Relaxed structures from a DFT study of a neutral Bi atom on Si's site in clean Si(001)-2×1

They can include metastable forms and reference structures, such as a clean host or a free molecule. Learned potentials proposed many of the starting structures, and made any amorphous part.

A slab (BiH32Si223, net moment 1 μB), relaxed in r2SCAN+rVV10 with the first 64 atoms held:
256
Lattice="15.3748 0 0 0 15.3748 0 0 0 32.5" pbc="T T F"
H 1.133 1.922 6
H 2.711 1.922 6
H 4.977 1.922 6
H 6.554 1.922 6
H 8.82 1.922 6
H 10.398 1.922 6
H 12.664 1.922 6
H 14.242 1.922 6
H 1.133 5.766 6
H 2.711 5.766 6
H 4.977 5.766 6
H 6.554 5.766 6
H 8.82 5.766 6
H 10.398 5.766 6
H 12.664 5.766 6
H 14.242 5.766 6
H 1.133 9.609 6
H 2.711 9.609 6
H 4.977 9.609 6
H 6.554 9.609 6
H 8.82 9.609 6
H 10.398 9.609 6
H 12.664 9.609 6
H 14.242 9.609 6
H 1.133 13.453 6
H 2.711 13.453 6
H 4.977 13.453 6
H 6.554 13.453 6
H 8.82 13.453 6
H 10.398 13.453 6
H 12.664 13.453 6
H 14.242 13.453 6
Si 0 1.922 6.968
Si 3.844 1.922 6.968
Si 7.687 1.922 6.968
Si 11.531 1.922 6.968
Si 0 5.766 6.968
Si 3.844 5.766 6.968
Si 7.687 5.766 6.968
Si 11.531 5.766 6.968
Si 0 9.609 6.968
Si 3.844 9.609 6.968
Si 7.687 9.609 6.968
Si 11.531 9.609 6.968
Si 0 13.453 6.968
Si 3.844 13.453 6.968
Si 7.687 13.453 6.968
Si 11.531 13.453 6.968
Si 0 0 8.327
Si 3.844 0 8.327
Si 7.687 0 8.327
Si 11.531 0 8.327
Si 0 3.844 8.327
Si 3.844 3.844 8.327
Si 7.687 3.844 8.327
Si 11.531 3.844 8.327
Si 0 7.687 8.327
Si 3.844 7.687 8.327
Si 7.687 7.687 8.327
Si 11.531 7.687 8.327
Si 0 11.531 8.327
Si 3.844 11.531 8.327
Si 7.687 11.531 8.327
Si 11.531 11.531 8.327
Si 1.922 0 9.677
Si 5.766 0 9.689
Si 9.609 0 9.68
Si 13.452 0 9.689
Si 1.922 3.843 9.681
Si 5.766 3.843 9.689
Si 9.609 3.843 9.681
Si 13.453 3.843 9.689
Si 1.922 7.687 9.679
Si 5.766 7.687 9.688
Si 9.61 7.687 9.68
Si 13.453 7.687 9.688
Si 1.922 11.532 9.681
Si 5.766 11.532 9.689
Si 9.609 11.531 9.681
Si 13.453 11.532 9.689
Si 1.922 1.918 11.032
Si 9.609 1.921 11.036
Si 1.922 5.767 11.034
Si 5.766 5.766 11.05
Si 9.609 5.766 11.036
Si 13.453 5.766 11.05
Si 1.922 9.608 11.034
Si 5.766 9.609 11.05
Si 9.609 9.609 11.036
Si 13.453 9.609 11.05
Si 1.922 13.456 11.032
Si 9.609 13.454 11.036
Si 5.767 1.921 11.051
Si 13.452 1.921 11.051
Si 5.766 13.453 11.051
Si 13.452 13.454 11.051
Si 0.01 1.917 12.399
Si 3.834 1.918 12.399
Si 7.697 1.92 12.404
Si 11.521 1.921 12.404
Si 0.009 5.766 12.4
Si 3.834 5.767 12.4
Si 7.696 5.766 12.402
Si 11.523 5.765 12.402
Si 0.009 9.608 12.4
Si 3.835 9.609 12.4
Si 7.696 9.609 12.402
Si 11.523 9.61 12.402
Si 0.01 13.458 12.399
Si 3.834 13.457 12.399
Si 7.697 13.454 12.404
Si 11.521 13.454 12.404
Si 0.008 0 13.766
Si 3.828 0 13.764
Si 7.697 0 13.767
Si 11.513 0 13.765
Si 0.023 3.839 13.752
Si 3.829 3.842 13.753
Si 7.705 3.844 13.761
Si 11.521 3.844 13.762
Si 0.01 7.687 13.762
Si 3.827 7.688 13.761
Si 7.695 7.687 13.763
Si 11.516 7.688 13.76
Si 0.022 11.535 13.752
Si 3.829 11.534 13.753
Si 7.705 11.53 13.761
Si 11.521 11.531 13.762
Si 5.761 0 15.1
Si 13.445 0 15.1
Si 1.926 3.843 15.145
Si 5.763 3.837 15.081
Si 13.466 3.834 15.081
Si 1.918 7.687 15.149
Si 5.76 7.688 15.096
Si 9.606 7.687 15.147
Si 13.448 7.687 15.094
Si 1.926 11.532 15.145
Si 5.763 11.538 15.081
Si 13.466 11.541 15.081
Si 1.917 0 15.151
Si 9.605 0 15.155
Si 9.614 3.845 15.152
Si 9.614 11.53 15.152
Si 5.762 1.928 16.442
Si 13.451 1.925 16.446
Si 5.755 5.753 16.43
Si 13.466 5.751 16.425
Si 5.755 9.622 16.43
Si 13.466 9.623 16.426
Si 5.763 13.448 16.442
Si 13.451 13.45 16.445
Si 1.921 1.924 16.519
Si 9.608 1.925 16.525
Si 1.923 5.764 16.518
Si 9.611 5.771 16.523
Si 1.923 9.611 16.518
Si 9.611 9.604 16.523
Si 9.608 13.449 16.525
Si 1.921 13.451 16.519
Si 3.881 1.925 17.841
Si 7.643 1.931 17.842
Si 11.57 1.927 17.847
Si 15.335 1.923 17.841
Si 7.635 5.743 17.827
Si 11.589 5.739 17.822
Si 3.883 5.761 17.842
Si 15.337 5.763 17.84
Si 3.883 9.613 17.842
Si 7.635 9.632 17.827
Si 11.589 9.635 17.823
Si 15.337 9.612 17.841
Si 3.882 13.45 17.841
Si 7.643 13.445 17.842
Si 11.57 13.446 17.847
Si 15.334 13.452 17.841
Si 7.504 7.688 19.122
Si 11.794 7.687 19.103
Si 3.921 0 19.194
Si 7.635 0 19.185
Si 11.609 0 19.198
Si 15.339 0 19.197
Si 3.878 3.844 19.206
Si 7.605 3.846 19.221
Si 11.568 3.845 19.223
Si 15.29 3.845 19.202
Si 3.915 7.687 19.197
Si 15.362 7.687 19.2
Si 3.878 11.531 19.206
Si 7.605 11.53 19.222
Si 11.568 11.529 19.224
Si 15.29 11.53 19.202
Si 1.95 0 20.435
Si 9.617 0.001 20.409
Si 1.889 3.843 20.439
Si 1.956 7.687 20.438
Si 1.889 11.533 20.439
Si 9.581 3.779 20.462
Si 9.581 11.599 20.463
Bi 9.669 7.691 20.61
Si 5.787 0 20.668
Si 13.483 0 20.669
Si 5.733 3.841 20.689
Si 13.429 3.84 20.689
Si 5.753 7.687 20.698
Si 13.534 7.687 20.699
Si 5.733 11.533 20.689
Si 13.429 11.534 20.69
Si 1.92 1.92 21.771
Si 9.61 1.864 21.765
Si 1.92 5.766 21.769
Si 1.92 9.61 21.767
Si 1.92 13.455 21.772
Si 9.611 13.514 21.766
Si 5.765 1.913 22.079
Si 13.45 1.913 22.08
Si 9.604 5.449 22.066
Si 5.757 5.76 22.097
Si 13.455 5.759 22.098
Si 5.757 9.614 22.097
Si 13.455 9.615 22.097
Si 9.604 9.931 22.071
Si 5.765 13.462 22.079
Si 13.451 13.462 22.08
Si 3.732 1.813 23.317
Si 11.41 1.795 23.291
Si 0.109 2.024 23.316
Si 7.802 2.002 23.304
Si 0.118 5.656 23.322
Si 3.72 5.874 23.32
Si 3.72 9.502 23.319
Si 0.119 9.716 23.32
Si 0.109 13.348 23.316
Si 7.801 13.372 23.304
Si 3.732 13.564 23.317
Si 11.411 13.581 23.29
Si 7.728 5.677 23.432
Si 7.727 9.694 23.433
Si 11.492 5.86 23.457
Si 11.493 9.514 23.459
Si 8.702 -0.001 24.043
Si 2.849 3.84 24.056
Si 10.606 3.831 24.083
Si 0.994 7.686 24.062
Si 2.849 11.536 24.055
Si 10.609 11.544 24.083
Si 0.995 15.373 24.055
Si 8.611 7.686 24.177
Si 3.215 0.001 24.776
Si 10.918 0.001 24.785
Si 0.629 3.837 24.774
Si 8.363 3.797 24.755
Si 3.214 7.688 24.78
Si 10.863 7.687 24.831
Si 0.629 11.535 24.773
Si 8.366 11.576 24.752

A slab (BiH32Si223, net moment 1 μB), relaxed in r2SCAN+rVV10 with the first 64 atoms held:
256
Lattice="15.3748 0 0 0 15.3748 0 0 0 32.5" pbc="T T F"
H 1.133 1.922 6
H 2.711 1.922 6
H 4.977 1.922 6
H 6.554 1.922 6
H 8.82 1.922 6
H 10.398 1.922 6
H 12.664 1.922 6
H 14.242 1.922 6
H 1.133 5.766 6
H 2.711 5.766 6
H 4.977 5.766 6
H 6.554 5.766 6
H 8.82 5.766 6
H 10.398 5.766 6
H 12.664 5.766 6
H 14.242 5.766 6
H 1.133 9.609 6
H 2.711 9.609 6
H 4.977 9.609 6
H 6.554 9.609 6
H 8.82 9.609 6
H 10.398 9.609 6
H 12.664 9.609 6
H 14.242 9.609 6
H 1.133 13.453 6
H 2.711 13.453 6
H 4.977 13.453 6
H 6.554 13.453 6
H 8.82 13.453 6
H 10.398 13.453 6
H 12.664 13.453 6
H 14.242 13.453 6
Si 0 1.922 6.968
Si 3.844 1.922 6.968
Si 7.687 1.922 6.968
Si 11.531 1.922 6.968
Si 0 5.766 6.968
Si 3.844 5.766 6.968
Si 7.687 5.766 6.968
Si 11.531 5.766 6.968
Si 0 9.609 6.968
Si 3.844 9.609 6.968
Si 7.687 9.609 6.968
Si 11.531 9.609 6.968
Si 0 13.453 6.968
Si 3.844 13.453 6.968
Si 7.687 13.453 6.968
Si 11.531 13.453 6.968
Si 0 0 8.327
Si 3.844 0 8.327
Si 7.687 0 8.327
Si 11.531 0 8.327
Si 0 3.844 8.327
Si 3.844 3.844 8.327
Si 7.687 3.844 8.327
Si 11.531 3.844 8.327
Si 0 7.687 8.327
Si 3.844 7.687 8.327
Si 7.687 7.687 8.327
Si 11.531 7.687 8.327
Si 0 11.531 8.327
Si 3.844 11.531 8.327
Si 7.687 11.531 8.327
Si 11.531 11.531 8.327
Si 1.921 0 9.676
Si 5.766 0 9.689
Si 9.609 0 9.68
Si 13.452 0 9.689
Si 1.922 3.843 9.681
Si 5.766 3.843 9.689
Si 9.61 3.843 9.681
Si 13.453 3.843 9.689
Si 1.922 7.687 9.679
Si 5.766 7.687 9.688
Si 9.609 7.687 9.68
Si 13.453 7.687 9.688
Si 1.922 11.532 9.681
Si 5.766 11.532 9.689
Si 9.61 11.531 9.681
Si 13.453 11.532 9.689
Si 1.922 1.918 11.032
Si 9.61 1.921 11.036
Si 1.922 5.767 11.034
Si 5.766 5.766 11.05
Si 9.609 5.766 11.036
Si 13.453 5.766 11.05
Si 1.922 9.608 11.034
Si 9.609 9.609 11.036
Si 13.453 9.609 11.05
Si 1.922 13.456 11.032
Si 9.61 13.454 11.036
Si 5.767 1.921 11.051
Si 13.452 1.921 11.051
Si 5.766 9.609 11.05
Si 5.766 13.454 11.051
Si 13.452 13.453 11.051
Si 0.01 1.918 12.399
Si 3.833 1.917 12.399
Si 7.698 1.921 12.404
Si 11.522 1.921 12.404
Si 0.009 5.766 12.4
Si 3.835 5.767 12.4
Si 7.696 5.765 12.402
Si 11.523 5.766 12.402
Si 0.009 9.608 12.4
Si 3.834 9.609 12.4
Si 7.696 9.61 12.402
Si 11.523 9.609 12.402
Si 0.01 13.456 12.399
Si 3.833 13.458 12.399
Si 7.698 13.454 12.404
Si 11.522 13.454 12.404
Si 0.016 0 13.764
Si 3.836 0 13.766
Si 7.706 0 13.766
Si 11.522 0 13.767
Si 0.015 3.841 13.753
Si 3.821 3.84 13.752
Si 7.697 3.843 13.762
Si 11.514 3.844 13.761
Si 0.016 7.687 13.761
Si 3.833 7.688 13.762
Si 7.703 7.687 13.76
Si 11.524 7.688 13.763
Si 0.015 11.533 13.753
Si 3.821 11.536 13.752
Si 7.697 11.531 13.762
Si 11.514 11.531 13.761
Si 5.774 0 15.1
Si 13.457 0 15.1
Si 1.918 3.843 15.145
Si 5.752 3.834 15.08
Si 13.456 3.837 15.08
Si 1.925 7.687 15.149
Si 5.77 7.688 15.093
Si 9.613 7.687 15.147
Si 13.458 7.687 15.097
Si 1.917 11.532 15.145
Si 5.752 11.541 15.08
Si 13.456 11.538 15.081
Si 1.926 0 15.151
Si 9.615 0 15.155
Si 9.605 3.845 15.152
Si 9.605 11.53 15.152
Si 5.767 1.925 16.444
Si 13.456 1.928 16.442
Si 5.752 5.751 16.424
Si 13.464 5.753 16.43
Si 5.752 9.624 16.424
Si 13.464 9.622 16.43
Si 13.456 13.447 16.443
Si 5.767 13.45 16.445
Si 1.922 1.924 16.519
Si 9.611 1.925 16.525
Si 1.921 5.764 16.518
Si 9.609 5.771 16.522
Si 1.92 9.611 16.518
Si 9.608 9.604 16.523
Si 9.611 13.449 16.525
Si 1.922 13.45 16.519
Si 3.884 1.923 17.839
Si 7.649 1.928 17.845
Si 11.576 1.93 17.842
Si 15.337 1.925 17.841
Si 7.629 5.739 17.821
Si 11.584 5.743 17.827
Si 3.882 5.763 17.84
Si 15.336 5.762 17.842
Si 3.882 9.612 17.84
Si 7.629 9.636 17.821
Si 11.584 9.631 17.827
Si 15.335 9.613 17.843
Si 7.649 13.447 17.846
Si 11.576 13.444 17.843
Si 15.337 13.45 17.842
Si 3.884 13.451 17.84
Si 7.424 7.687 19.1
Si 11.715 7.687 19.122
Si 3.879 0 19.196
Si 7.61 0.001 19.196
Si 11.583 0 19.186
Si 15.296 0 19.195
Si 3.929 3.844 19.2
Si 7.651 3.845 19.221
Si 11.614 3.845 19.222
Si 15.34 3.844 19.208
Si 3.856 7.687 19.198
Si 15.303 7.687 19.198
Si 3.929 11.53 19.201
Si 7.652 11.529 19.223
Si 11.614 11.529 19.223
Si 15.34 11.531 19.208
Si 1.894 0.001 20.434
Si 9.601 0.003 20.408
Si 1.955 3.842 20.439
Si 1.887 7.688 20.439
Si 1.955 11.533 20.439
Si 9.638 3.779 20.462
Si 9.638 11.598 20.464
Bi 9.549 7.695 20.606
Si 5.736 0 20.667
Si 13.432 0 20.67
Si 5.791 3.84 20.687
Si 13.486 3.842 20.691
Si 5.684 7.687 20.696
Si 13.465 7.687 20.7
Si 5.791 11.535 20.688
Si 13.486 11.533 20.691
Si 1.923 1.92 21.772
Si 9.608 1.864 21.767
Si 1.927 5.765 21.769
Si 1.927 9.61 21.77
Si 1.924 13.456 21.771
Si 9.607 13.515 21.765
Si 5.769 1.912 22.078
Si 13.453 1.913 22.082
Si 9.615 5.455 22.061
Si 5.765 5.759 22.094
Si 13.461 5.76 22.1
Si 5.764 9.615 22.095
Si 13.462 9.614 22.1
Si 9.615 9.932 22.073
Si 5.769 13.463 22.077
Si 13.453 13.462 22.081
Si 0.113 1.811 23.318
Si 7.808 1.793 23.292
Si 3.737 2.026 23.314
Si 11.416 2.004 23.306
Si 3.729 5.66 23.322
Si 0.126 5.873 23.319
Si 0.126 9.501 23.32
Si 3.729 9.718 23.323
Si 3.736 13.351 23.314
Si 11.415 13.374 23.303
Si 0.113 13.563 23.317
Si 7.808 13.582 23.29
Si 11.487 5.679 23.432
Si 11.491 9.69 23.435
Si 7.728 5.859 23.453
Si 7.724 9.51 23.457
Si 10.515 0.001 24.046
Si 2.852 0.001 24.054
Si 0.998 3.838 24.054
Si 8.613 3.829 24.081
Si 2.854 7.689 24.064
Si 0.998 11.535 24.054
Si 8.606 11.542 24.08
Si 10.602 7.685 24.186
Si 10.848 11.576 24.746
Si 0.632 -0.001 24.777
Si 8.298 -0.001 24.789
Si 3.218 3.839 24.772
Si 10.853 3.799 24.756
Si 0.633 7.686 24.78
Si 8.346 7.684 24.834
Si 3.218 11.539 24.773

A slab (BiH32Si223, net moment 1 μB), relaxed in r2SCAN+rVV10 with the first 64 atoms held:
256
Lattice="15.3748 0 0 0 15.3748 0 0 0 32.5" pbc="T T F"
H 1.133 1.922 6
H 2.711 1.922 6
H 4.977 1.922 6
H 6.554 1.922 6
H 8.82 1.922 6
H 10.398 1.922 6
H 12.664 1.922 6
H 14.242 1.922 6
H 1.133 5.766 6
H 2.711 5.766 6
H 4.977 5.766 6
H 6.554 5.766 6
H 8.82 5.766 6
H 10.398 5.766 6
H 12.664 5.766 6
H 14.242 5.766 6
H 1.133 9.609 6
H 2.711 9.609 6
H 4.977 9.609 6
H 6.554 9.609 6
H 8.82 9.609 6
H 10.398 9.609 6
H 12.664 9.609 6
H 14.242 9.609 6
H 1.133 13.453 6
H 2.711 13.453 6
H 4.977 13.453 6
H 6.554 13.453 6
H 8.82 13.453 6
H 10.398 13.453 6
H 12.664 13.453 6
H 14.242 13.453 6
Si 0 1.922 6.968
Si 3.844 1.922 6.968
Si 7.687 1.922 6.968
Si 11.531 1.922 6.968
Si 0 5.766 6.968
Si 3.844 5.766 6.968
Si 7.687 5.766 6.968
Si 11.531 5.766 6.968
Si 0 9.609 6.968
Si 3.844 9.609 6.968
Si 7.687 9.609 6.968
Si 11.531 9.609 6.968
Si 0 13.453 6.968
Si 3.844 13.453 6.968
Si 7.687 13.453 6.968
Si 11.531 13.453 6.968
Si 0 0 8.327
Si 3.844 0 8.327
Si 7.687 0 8.327
Si 11.531 0 8.327
Si 0 3.844 8.327
Si 3.844 3.844 8.327
Si 7.687 3.844 8.327
Si 11.531 3.844 8.327
Si 0 7.687 8.327
Si 3.844 7.687 8.327
Si 7.687 7.687 8.327
Si 11.531 7.687 8.327
Si 0 11.531 8.327
Si 3.844 11.531 8.327
Si 7.687 11.531 8.327
Si 11.531 11.531 8.327
Si 1.921 3.843 9.681
Si 5.765 3.842 9.689
Si 9.609 3.842 9.681
Si 13.454 3.843 9.688
Si 1.921 7.688 9.681
Si 5.766 7.689 9.688
Si 9.61 7.689 9.681
Si 13.454 7.688 9.688
Si 1.92 11.536 9.678
Si 5.766 11.533 9.689
Si 9.608 11.533 9.681
Si 13.454 11.535 9.686
Si 1.921 15.37 9.679
Si 5.766 15.373 9.689
Si 9.609 15.373 9.682
Si 13.455 15.371 9.686
Si 1.915 1.916 11.03
Si 9.61 1.92 11.037
Si 13.46 1.916 11.044
Si 1.919 5.766 11.036
Si 5.762 5.766 11.049
Si 9.612 5.766 11.035
Si 13.456 5.766 11.05
Si 1.915 9.615 11.03
Si 9.61 9.611 11.037
Si 13.46 9.615 11.044
Si 1.922 13.453 11.04
Si 9.609 13.453 11.041
Si 5.765 1.92 11.051
Si 5.765 9.611 11.05
Si 5.766 13.453 11.054
Si 13.454 13.453 11.054
Si 0.009 1.918 12.406
Si 3.826 1.908 12.391
Si 7.695 1.917 12.405
Si 11.532 1.908 12.391
Si 0.009 5.766 12.408
Si 3.833 5.766 12.401
Si 7.695 5.766 12.397
Si 11.526 5.765 12.401
Si 0.009 9.612 12.406
Si 3.826 9.624 12.391
Si 7.695 9.613 12.404
Si 11.532 9.624 12.391
Si 0.009 13.453 12.407
Si 3.836 13.453 12.408
Si 7.695 13.453 12.408
Si 11.523 13.453 12.407
Si 3.811 3.828 13.741
Si 11.545 3.828 13.742
Si 3.805 7.704 13.741
Si 11.538 7.703 13.741
Si 3.825 -0.001 13.769
Si 7.696 -0.001 13.772
Si 11.518 -0.001 13.768
Si 0.017 3.841 13.765
Si 7.704 3.846 13.757
Si 0.01 7.69 13.766
Si 7.697 7.684 13.758
Si 0.017 11.532 13.769
Si 3.832 11.533 13.77
Si 7.703 11.531 13.771
Si 11.525 11.533 13.77
Si 0.01 15.373 13.769
Si 5.748 3.803 15.062
Si 9.635 3.804 15.117
Si 13.462 3.839 15.104
Si 5.739 7.728 15.062
Si 9.628 7.727 15.116
Si 13.453 7.693 15.103
Si 5.769 11.534 15.104
Si 13.46 11.534 15.105
Si 5.76 15.371 15.104
Si 13.45 15.372 15.104
Si 1.923 3.839 15.157
Si 1.915 7.692 15.157
Si 1.925 11.533 15.158
Si 9.614 11.535 15.156
Si 1.918 15.372 15.158
Si 9.606 15.371 15.156
Si 5.556 5.765 16.308
Si 9.813 5.766 16.388
Si 13.479 5.766 16.448
Si 1.918 1.918 16.53
Si 5.754 1.915 16.462
Si 9.619 1.914 16.536
Si 13.457 1.918 16.454
Si 1.897 5.765 16.526
Si 1.918 9.612 16.53
Si 5.755 9.616 16.464
Si 9.619 9.617 16.536
Si 13.457 9.613 16.455
Si 1.921 13.453 16.533
Si 5.764 13.453 16.461
Si 9.612 13.453 16.534
Si 13.454 13.453 16.457
Si 7.648 1.866 17.848
Si 7.649 9.665 17.849
Si 3.874 1.913 17.859
Si 11.578 1.913 17.856
Si 15.336 1.918 17.856
Si 3.831 5.766 17.873
Bi 7.644 5.768 17.876
Si 11.627 5.766 17.873
Si 15.336 5.766 17.863
Si 3.874 9.618 17.86
Si 11.577 9.618 17.856
Si 15.336 9.611 17.857
Si 3.881 13.452 17.858
Si 7.649 13.453 17.856
Si 11.572 13.453 17.856
Si 15.336 13.453 17.857
Si 15.341 -0.001 19.219
Si 3.875 3.831 19.221
Si 11.571 3.831 19.216
Si 15.295 3.839 19.217
Si 3.922 7.699 19.221
Si 11.616 7.701 19.218
Si 15.342 7.692 19.219
Si 3.874 11.536 19.226
Si 11.564 11.535 19.221
Si 15.293 11.532 19.217
Si 7.609 11.558 19.236
Si 7.654 15.348 19.234
Si 3.921 15.37 19.224
Si 11.609 15.37 19.222
Si 7.613 3.625 19.387
Si 7.664 7.908 19.39
Si 1.947 0 20.465
Si 1.892 3.842 20.465
Si 9.627 3.822 20.519
Si 1.948 7.691 20.466
Si 9.682 7.715 20.525
Si 1.89 11.534 20.463
Si 9.588 11.537 20.474
Si 9.64 15.373 20.472
Si 13.481 -0.001 20.693
Si 13.426 3.839 20.696
Si 13.485 7.69 20.697
Si 5.73 11.535 20.706
Si 13.423 11.531 20.692
Si 5.788 15.37 20.704
Si 5.694 3.816 20.754
Si 5.753 7.714 20.752
Si 1.925 1.92 21.799
Si 9.63 1.897 21.836
Si 1.923 5.766 21.793
Si 9.602 5.767 21.816
Si 1.923 9.615 21.798
Si 9.627 9.642 21.842
Si 1.917 13.454 21.798
Si 9.608 13.457 21.804
Si 5.751 1.893 22.141
Si 13.449 1.917 22.099
Si 5.77 5.765 22.122
Si 13.449 5.764 22.092
Si 5.749 9.635 22.142
Si 13.451 9.613 22.098
Si 5.761 13.453 22.112
Si 13.445 13.451 22.092
Si 0.108 2.025 23.328
Si 0.107 5.659 23.325
Si 3.723 5.867 23.34
Si 11.423 5.862 23.336
Si 0.107 9.717 23.331
Si 0.098 13.344 23.328
Si 7.8 13.347 23.341
Si 3.721 13.556 23.343
Si 11.419 13.555 23.333
Si 3.715 1.8 23.364
Si 11.437 1.8 23.365
Si 7.803 2.017 23.352
Si 7.803 5.663 23.354
Si 3.714 9.515 23.361
Si 11.441 9.513 23.37
Si 7.799 9.722 23.358
Si 2.848 3.838 24.079
Si 10.56 3.832 24.075
Si 0.976 7.686 24.064
Si 8.673 7.694 24.08
Si 2.831 11.539 24.087
Si 10.554 11.533 24.083
Si 0.971 15.368 24.068
Si 8.68 15.366 24.082
Si 0.623 3.843 24.782
Si 8.339 3.838 24.789
Si 3.193 7.682 24.79
Si 10.896 7.679 24.784
Si 0.606 11.534 24.787
Si 8.33 11.54 24.801
Si 3.184 15.361 24.804
Si 10.901 15.355 24.804
